Relaxed structures: R32 Ni3S2(10-11) on I4/mmm NbPd3(001)

1 cell of Ni3S2(10-11) on 1 of NbPd3(001), with [01-1-1] along [100]; the film is strained by −2.6% and −3.6% in the plane and +3.4% along its normal. The learned potential PET-MAD placed the film on the substrate, for up to three pairs of terminations. DFT then relaxed up to 6 Å on each side of the interface, with the rest of the substrate held and the rest of the film rigid, and the same atoms of each slab alone.

The interface (3 Nb, 9 Ni, 9 Pd and 6 S atoms), relaxed in r2SCAN+rVV10:
27
Lattice="3.8963 0 0 0 3.8963 0 0 0 35.84" pbc="T T F"
Pd 1.95 0.003 6.776
Pd 0.002 1.951 6.777
Nb 0.003 0.004 8.625
Pd 1.947 1.95 8.645
Pd 1.95 0.001 10.652
Pd 0.002 1.949 10.652
Nb 1.943 1.947 12.619
Pd 3.891 3.887 12.639
Pd 1.938 0.005 14.626
Pd 3.885 1.929 14.645
Nb 3.881 0.016 16.562
Pd 1.923 2.055 16.756
Ni 2.01 0.112 18.559
S 0.061 1.106 18.671
Ni 0.042 3.005 19.63
Ni 1.067 1.072 20.754
S 2.043 3.024 20.759
Ni 2.045 0.058 22.79
S 0.1 1.046 22.797
Ni 0.078 2.96 23.839
Ni 1.079 1.028 24.899
S 2.065 2.974 24.881
S 0.152 1.01 26.936
Ni 2.108 3.886 26.894
Ni 0.125 2.945 28.009
Ni 1.227 1.042 28.926
S 2.095 2.992 29.072

The strained slab of R32 Ni3S2(10-11) alone (9 Ni and 6 S atoms), relaxed in r2SCAN+rVV10:
15
Lattice="3.8963 0 0 0 3.8963 0 0 0 24" pbc="T T F"
S 0.115 1.036 6.762
Ni 2.057 0.168 6.914
Ni 0.067 2.961 7.834
Ni 1.013 1.046 8.947
S 2.035 2.983 8.9
Ni 2.038 0.022 10.939
S 0.09 1.01 10.969
Ni 0.077 2.922 12.003
S 2.064 2.936 13.044
Ni 1.078 0.991 13.063
S 0.151 0.973 15.099
Ni 2.107 3.848 15.058
Ni 0.124 2.908 16.172
Ni 1.226 1.004 17.09
S 2.094 2.954 17.236

The interface (3 Nb, 9 Ni, 9 Pd and 6 S atoms), relaxed in r2SCAN+rVV10:
27
Lattice="3.8963 0 0 0 3.8963 0 0 0 35.84" pbc="T T F"
Pd 3.894 0.004 6.699
Nb 1.949 1.952 6.758
Pd 1.949 0.001 8.672
Pd 0.002 1.949 8.674
Nb 3.892 0.002 10.712
Pd 1.949 1.95 10.675
Pd 3.896 1.944 12.684
Pd 1.947 3.891 12.681
Pd 3.896 0.003 14.719
Nb 1.947 1.947 14.676
Pd 1.947 0.022 16.593
Pd 3.891 1.976 16.631
Ni 0 0.09 18.587
S 1.95 1.004 18.793
Ni 1.936 2.929 19.713
Ni 2.943 0.992 20.811
S 0.029 2.947 20.793
Ni 0.056 3.88 22.826
S 2.003 0.97 22.853
Ni 1.988 2.884 23.884
Ni 2.99 0.953 24.944
S 0.079 2.898 24.925
Ni 0.122 3.81 26.938
S 2.062 0.935 26.98
Ni 2.036 2.87 28.053
Ni 3.137 0.966 28.97
S 0.109 2.916 29.116
